Relaxed structures from a DFT study of gaseous VS; name: vanadium monosulfide

They can include metastable forms and fragments. An ion may have rearranged or come apart. Learned potentials proposed many of the starting structures.

The neutral form of VS (1 S and 1 V atoms, quartet), relaxed in ωB97X-D3(BJ):
2
pbc="F F F"
V 0.05 -0.331 -0.96
S -0.05 0.331 0.96

The cation of VS (1 S and 1 V atoms, charge +1, triplet), relaxed in ωB97X-D3(BJ):
2
pbc="F F F"
V 0.044 -0.314 -0.942
S -0.044 0.314 0.942

The anion of VS (1 S and 1 V atoms, charge -1, triplet), relaxed in ωB97X-D3(BJ):
2
pbc="F F F"
V 0.047 -0.333 -0.999
S -0.047 0.333 0.999
